Relaxed structures: amorphous Sb36Ge24Se40

A learned potential made each cell by melting and quenching, and DFT then relaxed it at 0 K.

A cell of the glass, with its volume free (24 Ge, 36 Sb and 40 Se atoms), relaxed in r2SCAN+rVV10:
100
Lattice="14.3794 0 0 0 14.3794 0 0 0 14.3794" pbc="T T T"
Sb 2.526 7.274 0.009
Ge 2.905 11.485 0.504
Sb 5.293 8.031 0.626
Ge 8.061 12.81 0.679
Se 0.574 3.888 0.924
Sb 2.302 14.048 1.027
Se 8.661 6.157 1.075
Ge 13.244 2.255 1.219
Se 11.173 3.463 1.164
Sb 5.159 3.791 1.206
Ge 7.832 3.938 1.531
Ge 12.223 8.778 1.681
Se 8.359 0.537 1.823
Ge 4.544 10.277 1.921
Se 12.11 6.453 2.123
Se 14.325 9.771 2.309
Ge 4.744 6.146 2.431
Ge 10.257 10.188 2.362
Sb 6.781 11.534 2.696
Sb 0.073 13.354 2.747
Sb 4.557 14.368 2.744
Sb 2.225 6.875 2.89
Sb 7.982 8.971 3.016
Se 13.663 1.388 3.375
Sb 1.048 4.292 3.469
Sb 4.254 2.688 3.704
Sb 10.757 12.394 3.864
Ge 8.487 3.636 3.971
Se 3.661 9.66 4.075
Se 10.542 2.249 4.35
Sb 13.286 6.012 4.357
Se 5.884 6.245 4.514
Se 9.148 5.765 4.72
Sb 8.118 13.519 4.712
Ge 3.477 13.441 4.992
Se 1.102 13.26 5.107
Sb 6.602 2.231 5.292
Ge 11.806 4.137 5.554
Ge 3.698 6.443 5.626
Se 13.327 9.525 5.633
Sb 8.948 9.873 5.714
Ge 4.428 11.254 5.721
Ge 9.415 1.187 6.329
Sb 12.377 11.814 6.287
Sb 6.996 11.749 6.748
Se 13.619 3.191 6.783
Se 4.221 0.347 6.932
Ge 10.153 5.352 6.945
Se 3.679 4.278 7.027
Se 0.943 7.335 7.116
Se 8.073 7.835 7.133
Sb 6.295 4.233 7.335
Se 4.732 7.963 7.307
Se 2.472 10.879 7.292
Ge 12.002 8.432 7.505
Se 11.065 0.006 7.753
Se 9.184 3.214 7.79
Sb 2.277 1.815 7.984
Se 10.825 10.662 7.988
Ge 2.668 8.61 8.227
Se 0.886 13.867 8.628
Sb 0.961 5.292 8.719
Ge 12.209 2.794 8.924
Se 7.2 0.24 8.983
Ge 3.017 12.546 9.2
Ge 6.163 2.452 9.446
Ge 9.5 0.077 9.584
Sb 8.288 8.53 9.611
Sb 6.119 10.578 9.72
Se 13.092 8.821 9.776
Se 11.463 5.262 9.919
Se 6.446 6.691 9.968
Sb 3.917 1.271 10.385
Se 2.957 5.798 10.397
Ge 13.514 6.585 10.412
Se 14.336 2.688 10.574
Se 9.729 12.34 10.748
Sb 2.228 8.447 10.883
Se 1.69 11.345 11.027
Se 10.415 1.689 11.081
Se 12.875 13.095 11.053
Sb 0.642 0.175 11.178
Se 7.414 3.115 11.384
Ge 7.575 11.751 11.662
Sb 4.889 9.109 11.853
Ge 1.558 4.336 12.084
Sb 6.616 5.421 12.235
Se 3.363 2.744 12.449
Sb 3.905 11.81 12.424
Sb 11.394 4.469 12.528
Sb 11.22 14.153 12.729
Sb 9.246 6.423 12.961
Se 8.286 9.948 13.097
Se 6.791 13.497 13.124
Sb 13.485 6.46 13.181
Se 12.025 8.679 13.652
Se 13.489 0.603 13.939
Sb 0.948 9.791 14.286
Sb 10.158 11.33 14.301
Sb 9.179 2.181 14.355

A cell of the glass, with its volume free (24 Ge, 36 Sb and 40 Se atoms), relaxed in r2SCAN+rVV10:
100
Lattice="14.1851 0 0 0 14.1851 0 0 0 14.1851" pbc="T T T"
Sb 4.47 6.142 0.228
Sb 2.331 1.86 0.275
Se 11.554 3.421 0.487
Se 9.284 6.443 0.58
Sb 1.715 9.31 0.725
Sb 5.253 11.814 0.73
Se 8.064 1.935 1.026
Sb 9.754 10.093 0.979
Se 2.393 13.557 1.036
Sb 6.945 9.553 1.292
Sb 4.717 2.85 1.7
Sb 14.048 5.07 1.675
Sb 12.1 1.159 1.801
Sb 9.202 13.882 2.009
Ge 10.218 4.744 2.051
Sb 4.997 7.669 2.645
Se 13.92 9.204 2.553
Sb 3.623 10.279 2.583
Ge 6.455 13.118 2.752
Se 12.039 6.004 3.056
Sb 2.064 6.415 3.147
Se 13.436 12.897 3.104
Sb 0.629 2.615 3.173
Se 10.311 11.198 3.213
Ge 4.79 0.71 3.328
Ge 8.634 3.092 3.281
Se 6.825 4.883 3.591
Sb 2.276 14.003 3.656
Sb 3.128 3.858 3.889
Se 11.164 1.646 4.202
Ge 0.001 10.89 4.207
Se 6.203 11.465 4.532
Se 7.777 8.129 4.717
Ge 12.831 0.012 5.12
Sb 8.665 12.034 5.3
Se 5.818 1.46 5.399
Sb 0.376 6.912 5.44
Ge 7.818 5.889 5.52
Sb 2.316 11.261 5.501
Se 10.082 5.204 5.916
Se 11.246 8.555 5.878
Sb 14.165 2.635 6.018
Ge 12.532 10.521 6.037
Se 4.383 8.167 6.071
Ge 9.063 9.468 6.214
Se 2.121 1.152 6.447
Se 11.376 12.594 6.412
Ge 4.072 2.752 6.774
Ge 4.275 5.756 6.753
Se 1.168 4.892 6.888
Sb 2.036 8.726 7.075
Ge 5.383 13.675 7.053
Se 8.529 1.922 7.182
Se 6.685 5.483 7.543
Sb 0.598 12.656 7.492
Ge 9.72 3.84 7.855
Se 7.654 12.81 7.996
Se 13.679 10.295 8.115
Se 11.92 3.257 8.53
Se 8.657 9.036 8.56
Se 4.948 1.273 8.813
Sb 5.823 9.47 8.766
Ge 9.219 0.309 8.877
Se 2.669 12.919 9.04
Ge 10.425 7.344 9.13
Sb 12.046 0.689 9.181
Se 3.407 6.068 9.173
Ge 6.839 2.772 9.484
Se 0.525 1.997 9.671
Se 13.439 6.33 9.837
Ge 3.515 10.785 9.909
Sb 9.145 4.991 10.203
Ge 5.071 7.355 10.331
Se 10.883 11.765 10.312
Ge 3.1 3.271 10.569
Se 1.409 9.979 10.926
Se 7.957 0.945 10.957
Sb 7.03 11.033 10.996
Ge 1.152 14.164 11.15
Ge 6.768 5.739 11.348
Sb 12.399 9.825 11.305
Sb 1.272 6.912 11.44
Ge 13.757 3.349 11.579
Se 5.5 3.626 11.552
Se 10.335 8.136 11.573
Se 4.695 12.06 11.571
Ge 11.462 0.943 11.837
Sb 11.911 5.91 11.952
Se 3.267 1.084 12.09
Se 1.711 4.376 12.484
Ge 10.948 12.816 12.47
Sb 9.458 2.636 12.577
Sb 4.215 8.411 12.692
Sb 7.035 8.737 12.742
Se 13.557 1.267 13.017
Sb 1.304 11.585 13.096
Se 13.664 7.436 13.329
Sb 12.637 11.26 13.843
Sb 8.631 12.418 13.767
Sb 7.163 5.098 13.968

A cell of the glass, with its volume free (24 Ge, 36 Sb and 40 Se atoms), relaxed in r2SCAN+rVV10:
100
Lattice="14.2747 0 0 0 14.2747 0 0 0 14.2747" pbc="T T T"
Se 0.375 3.406 0.059
Ge 4.437 13.532 0.125
Ge 11.709 6.983 0.533
Ge 8.733 9.694 0.511
Sb 5.63 5.483 0.604
Sb 3.721 8.867 0.654
Se 13.032 14.058 0.747
Se 9.384 0.087 1.201
Ge 10.849 10.773 1.287
Se 4.353 1.421 1.461
Ge 12.935 2.502 1.547
Se 6.94 9.328 2.03
Sb 12.595 8.949 2.132
Se 11.259 5.261 2.17
Se 3.681 11.743 2.445
Sb 11.247 13.169 2.514
Sb 8.694 5.905 2.558
Sb 1.16 10.674 2.608
Sb 1.762 0.174 2.889
Sb 0.961 6.206 2.858
Se 8.411 3.362 3.081
Sb 3.014 8.214 3.39
Se 0.371 2.318 3.491
Ge 5.361 1.191 3.792
Sb 2.901 4.273 3.818
Se 6.839 13.564 3.832
Sb 5.222 6.275 4.025
Sb 8.397 9.969 4.095
Ge 11.749 8.033 4.504
Ge 3.933 10.501 4.501
Sb 0.127 12.779 4.543
Se 3.337 0.601 4.934
Sb 6.545 3.472 4.878
Se 11.273 1.049 5.019
Sb 12.601 4.129 5.071
Sb 9.142 7.319 5.066
Se 12.11 10.276 5.348
Sb 13.945 6.68 5.447
Sb 6.172 9.965 5.931
Ge 2.155 11.579 5.92
Ge 13.511 0.723 6.108
Ge 6.581 12.599 6.057
Se 10.375 4.725 6.263
Se 7.842 1.761 6.512
Sb 2.288 4.723 6.632
Ge 10.187 2.376 6.688
Sb 4.222 6.92 6.735
Se 0.972 9.693 6.886
Se 8.832 12.965 6.86
Se 13.652 2.917 7.268
Se 4.286 3.118 7.397
Se 5.285 13.753 7.731
Se 9.617 9.349 7.827
Sb 12.229 9.943 7.932
Ge 3.093 12.771 7.889
Se 12.588 13.437 7.925
Se 12.477 7.343 8.125
Se 1.865 0.447 8.533
Se 7.607 4.936 8.511
Ge 5.208 5.098 8.483
Ge 8.798 11.419 8.632
Ge 6.997 2.491 8.842
Sb 2.343 8.48 8.876
Sb 11.399 1.998 9.075
Se 6.698 10.948 9.587
Ge 14.226 13.807 9.607
Ge 2.743 11.031 9.713
Ge 0.029 7.311 9.751
Sb 7.143 8.342 9.768
Se 11.184 4.486 9.902
Se 0.8 5.115 10.08
Se 8.928 1.472 10.166
Se 10.28 12.318 10.267
Se 0.548 11.633 10.647
Se 4.715 1.072 10.697
Ge 4.576 4.921 10.908
Sb 9.865 8.13 10.939
Se 13.572 0.771 11.429
Ge 9.336 3.645 11.465
Sb 3.294 7.145 11.538
Se 13.317 8.316 11.659
Se 4.055 11.322 11.715
Sb 13.214 3.88 11.942
Ge 9.86 10.631 11.88
Sb 3.318 2.76 12.053
Sb 6.833 5.607 12.244
Sb 5.816 8.321 12.28
Sb 6.273 14.196 12.371
Ge 1.963 11.966 12.768
Se 7.939 11.23 13.15
Sb 10.979 0.188 13.33
Se 11.74 11.104 13.314
Se 7.274 2.055 13.436
Se 10.924 2.849 13.385
Sb 13.836 6.295 13.356
Se 2.222 14.222 13.426
Sb 9.288 7.327 13.664
Ge 5.196 3.017 14.049
Sb 1.063 9.818 14.172
Sb 2.844 6.2 14.26

A cell of the glass, with its volume free (24 Ge, 36 Sb and 40 Se atoms), relaxed in r2SCAN+rVV10:
100
Lattice="14.4024 0 0 0 14.4024 0 0 0 14.4024" pbc="T T T"
Se 3.92 4.642 0.222
Ge 12.527 7.692 0.194
Se 8.056 13.566 0.218
Ge 3.595 2.315 0.308
Se 6.94 6.85 0.315
Se 11.585 5.345 0.381
Sb 0.699 11.856 0.741
Se 0.585 7.231 1.106
Ge 9.758 12.101 1.057
Se 1.497 1.762 1.211
Ge 3.473 9.616 1.227
Se 11.816 13.448 1.162
Se 5.464 1.518 1.56
Se 9.8 8.231 2
Se 5.751 10.324 2.011
Sb 7.692 4.886 2.053
Ge 13.862 5.076 2.245
Ge 6.296 8.041 2.325
Sb 9.926 1.378 2.401
Ge 4.992 4.759 2.412
Se 4.08 7.074 2.606
Se 12.216 2.558 2.786
Se 12.949 10.265 2.842
Ge 1.333 3.317 3.139
Ge 14.394 8.296 3.217
Sb 2.169 13.672 3.281
Se 9.277 11.675 3.371
Ge 10.693 9.786 3.539
Ge 4.55 0.55 3.62
Se 8.05 2.684 3.935
Se 6.376 13.456 4.047
Sb 7.962 6.932 4.128
Ge 3.479 3.895 4.182
Se 13.196 6.54 4.195
Se 11.905 13.611 4.35
Se 1.727 9.297 4.438
Ge 0.981 1.355 4.643
Ge 12.878 1.346 4.825
Ge 3.642 7.699 5.075
Se 2.446 5.582 5.544
Sb 13.585 12.039 5.526
Sb 10.924 5.021 5.721
Se 6.307 5.7 5.731
Se 6.23 10.253 5.65
Sb 4.746 2.173 5.757
Se 10.459 9.06 5.802
Ge 5.275 12.406 5.857
Sb 2.619 12.673 5.973
Sb 8.315 3.917 6.286
Sb 11.284 2.349 6.736
Sb 2.383 1.053 6.935
Ge 11.559 10.905 6.923
Se 9.976 12.619 7.474
Se 13.964 13.668 7.517
Sb 7.787 1.227 7.743
Sb 0.213 4.014 7.673
Sb 14.282 6.902 7.692
Sb 7.208 9.448 7.933
Se 5.75 13.423 8.052
Sb 11.397 6.47 8.22
Sb 4.919 7.697 8.323
Se 3.104 9.514 8.74
Sb 11.656 14.154 8.732
Se 12.24 9.939 9.007
Sb 5.787 2.712 9.253
Sb 7.536 5.022 9.302
Sb 12.243 3.979 9.387
Sb 2.501 4.495 9.354
Ge 6.272 11.473 9.393
Se 9.14 1.206 10.012
Se 2.567 13.028 10.033
Ge 12.649 12.066 10.087
Ge 3.951 11.087 10.305
Sb 1.097 6.839 10.369
Se 0.006 1.288 10.616
Se 8.082 12.174 10.743
Sb 5.788 6.664 10.936
Sb 8.008 8.481 11.05
Ge 0.545 12.273 11.116
Sb 9.461 4.294 11.305
Ge 13.407 5.478 11.317
Sb 6.905 1.206 11.462
Sb 1.689 2.983 11.681
Se 12.231 7.516 11.929
Sb 12.17 1.984 12.001
Se 0.771 10.043 11.955
Se 11.395 11.983 12.172
Se 3.66 1.428 12.477
Ge 3.074 10.314 12.48
Sb 9.709 6.776 12.748
Sb 6.595 12.321 12.896
Sb 7.637 3.306 13.331
Se 0.376 13.613 13.279
Ge 12.31 13.912 13.263
Se 3.962 8.374 13.404
Sb 13.607 4.047 13.616
Sb 7.226 9.588 13.583
Sb 10.067 9.769 14.182
Se 9.877 2.329 14.33
Se 3.215 11.965 14.301

A cell of the glass, with its volume free (24 Ge, 36 Sb and 40 Se atoms), relaxed in r2SCAN+rVV10:
100
Lattice="14.2219 0 0 0 14.2219 0 0 0 14.2219" pbc="T T T"
Ge 8.843 10.473 0.207
Sb 1.361 0.361 0.302
Sb 6.849 6.296 0.267
Se 9.668 0.166 0.531
Sb 12.259 3.584 0.586
Ge 10.64 12.165 0.553
Se 5.998 14.091 0.622
Se 1.992 8.093 0.743
Sb 4.021 1.6 0.971
Sb 5.586 8.71 1.328
Sb 1.502 3.891 1.414
Sb 9.602 6.407 1.411
Se 3.256 11.378 1.784
Sb 11.696 1.101 1.942
Sb 14.198 6.315 2.132
Sb 7.643 3.113 2.45
Se 11.758 9.409 2.383
Sb 8.133 9.225 2.483
Ge 1.422 9.852 2.538
Sb 12.441 11.959 2.546
Se 12.021 4.996 2.933
Se 4.226 5.494 3.011
Sb 1.266 13.715 3.068
Sb 0.16 2.208 3.462
Se 8.086 5.473 3.451
Sb 3.97 0.367 3.62
Ge 9.826 2.083 3.602
Se 7.369 11.37 3.696
Ge 4.86 7.719 3.753
Se 8.974 14.09 3.989
Ge 2.887 9.033 4.519
Sb 12.628 8.375 4.624
Ge 2.454 2.157 4.881
Ge 3.196 4.486 4.9
Sb 6.338 2.87 5.012
Se 0.896 5.39 5.138
Se 3.935 11.091 5.138
Sb 11.205 12.203 5.191
Se 6.517 8.04 5.487
Se 10.299 7.865 5.582
Ge 6.249 10.429 5.622
Sb 7.069 0.16 5.678
Se 10.472 3.12 5.667
Se 13.314 10.66 5.725
Se 12.526 0.179 5.867
Sb 8.406 4.558 6.233
Sb 0.587 13.401 6.575
Se 1.983 8.712 6.799
Se 4.106 5.402 6.9
Ge 1.942 6.387 7.041
Ge 10.58 9.654 7.301
Sb 13.784 3.664 7.375
Sb 1.754 1.72 7.464
Se 8.806 0.454 7.735
Ge 7.706 10.822 7.746
Se 3.856 13.099 7.96
Se 5.543 2.205 8.268
Ge 7.935 2.706 8.336
Se 12.661 8.39 8.338
Se 10.8 5.304 8.629
Se 0.878 5.394 8.933
Se 5.817 9.66 9.001
Ge 13.758 12.396 8.978
Se 9.155 8.706 9.138
Se 11.411 12.806 9.079
Ge 7.538 13.042 9.15
Ge 5.405 0.07 9.309
Se 12.515 2.231 9.284
Sb 3.515 10.943 9.33
Ge 13.308 10.063 9.939
Se 6.006 6.048 10.037
Ge 11.072 7.301 10.005
Se 8.853 2.53 10.618
Sb 3.599 7.243 10.577
Ge 11.188 4.004 10.67
Se 0.677 13.557 10.79
Sb 4.78 3.893 10.917
Sb 10.93 10.965 10.985
Ge 13.754 1.42 11.226
Ge 6.86 9.385 11.324
Se 4.46 0.389 11.524
Se 1.586 2.595 11.521
Sb 0.807 8.688 11.451
Sb 8.588 13.291 11.604
Sb 13.515 6.179 11.76
Sb 8.096 7.077 11.997
Sb 4.341 11.799 12.079
Se 4.599 8.994 12.312
Sb 7.139 3.341 12.49
Ge 6.643 0.667 12.679
Se 12.027 1.378 12.744
Ge 7.107 11.37 12.817
Ge 1.17 4.49 12.93
Sb 3.618 5.601 12.968
Se 12.283 12.01 12.989
Se 9.971 8.725 13.197
Sb 1.951 11.821 13.798
Se 12.701 6.853 14.141
Sb 14.126 9.484 14.076
Se 9.788 4.211 14.205

A cell of the glass, with its volume free (24 Ge, 36 Sb and 40 Se atoms), relaxed in r2SCAN+rVV10:
100
Lattice="14.34 0 0 0 14.34 0 0 0 14.34" pbc="T T T"
Sb 11.619 1.349 0.108
Ge 11.321 6.775 0.114
Se 9.816 8.694 0.123
Sb 0.533 8.177 0.338
Sb 8.305 1.93 0.407
Se 6.555 9.58 0.518
Se 6.364 5.549 0.76
Se 3.408 2.208 1.122
Sb 4.084 10.191 1.216
Ge 4.184 5.692 1.732
Se 0.264 5.913 1.704
Se 10.719 12.194 1.729
Sb 6.739 14.303 1.715
Ge 0.513 13.264 1.823
Sb 3.644 13.903 1.993
Ge 10.553 9.861 2.072
Sb 7.68 7.24 2.287
Se 11.941 3.571 2.407
Ge 9.545 3.098 2.576
Sb 12.159 6.149 2.633
Se 12.827 9.343 2.56
Ge 4.084 7.928 2.754
Ge 12.9 11.863 2.939
Ge 3.893 3.608 2.984
Se 4.949 11.661 3.114
Se 14.161 0.531 3.549
Se 5.975 2.633 3.649
Ge 8.545 13.446 3.627
Se 8.919 5.111 3.897
Se 9.944 1.151 3.957
Se 2.1 8.277 3.983
Se 9.187 9.389 3.988
Se 5.984 7.741 4.188
Se 3.499 0.488 4.637
Sb 1.904 3.613 4.747
Se 1.573 11.513 4.802
Ge 1.368 13.907 5.071
Sb 6.797 4.361 5.363
Sb 11.974 12.071 5.507
Sb 13.139 7.815 5.622
Ge 11.059 9.554 5.573
Sb 1.723 6.362 5.691
Sb 6.984 14.318 5.779
Sb 14.177 10.533 6.543
Sb 8.359 2.346 6.717
Sb 4.749 12.672 6.903
Sb 3.75 3.646 6.999
Se 0.361 0.225 7.122
Sb 4.171 6.526 7.108
Sb 8.6 12.343 7.148
Se 11.351 0.898 7.411
Sb 13.551 4.092 7.439
Se 9.108 5.532 7.568
Se 9.995 9.417 7.745
Se 4.303 0.663 8.035
Se 3.232 10.258 7.95
Sb 13.173 6.84 8.421
Ge 10.518 7.196 8.498
Ge 2.025 0.803 8.765
Se 6.775 2.834 8.758
Se 6.612 9.198 8.83
Ge 1.312 11.753 8.82
Ge 10.031 13.83 8.824
Ge 12.03 2.523 9.032
Sb 1.656 3.522 9.072
Sb 6.568 11.949 9.104
Se 12.04 12.389 9.337
Sb 2.869 6.794 9.684
Ge 4.26 9.079 9.727
Sb 8.191 4.687 9.953
Se 13.621 1.4 10.502
Se 0.467 10.166 10.529
Se 2.285 13.449 10.484
Ge 10.204 2.997 10.614
Se 4.861 5.362 10.579
Se 9.763 7.323 10.809
Sb 11.657 10.115 10.834
Ge 9.274 0.732 10.868
Ge 7.941 8.95 10.994
Sb 6.623 0.567 11.341
Se 9.106 10.975 11.336
Ge 12.73 13.661 11.326
Sb 13.72 4.739 11.834
Se 4.529 10.276 11.763
Se 2.521 2.312 12.082
Sb 0.34 12.124 12.347
Ge 4.235 3.942 12.472
Sb 6.826 3.147 12.571
Sb 13.08 7.393 12.566
Ge 11.48 3.502 12.69
Sb 5.867 8.204 12.716
Sb 10.478 13.686 12.772
Se 2.605 7.451 13.123
Se 12.44 10.858 13.203
Sb 6.728 12.883 13.521
Se 9.857 5.048 13.689
Se 4.167 12.969 13.661
Sb 0.941 3.487 13.946
Ge 2.911 5.28 14.04
Se 14.108 0.251 14.209
